Relaxed crystal structures

Pr2N (R-3m), relaxed in r2SCAN:
{"group": "R-3m", "cell": {"a": 3.699, "c": 19.245}, "sites": [["Pr", "6c", 0, 0, 0.2612], ["N", "3a", 0, 0, 0]]}

Tm2N (R-3m), relaxed in r2SCAN:
{"group": "R-3m", "cell": {"a": 3.421, "c": 17.177}, "sites": [["Tm", "6c", 0, 0, 0.2574], ["N", "3a", 0, 0, 0]]}
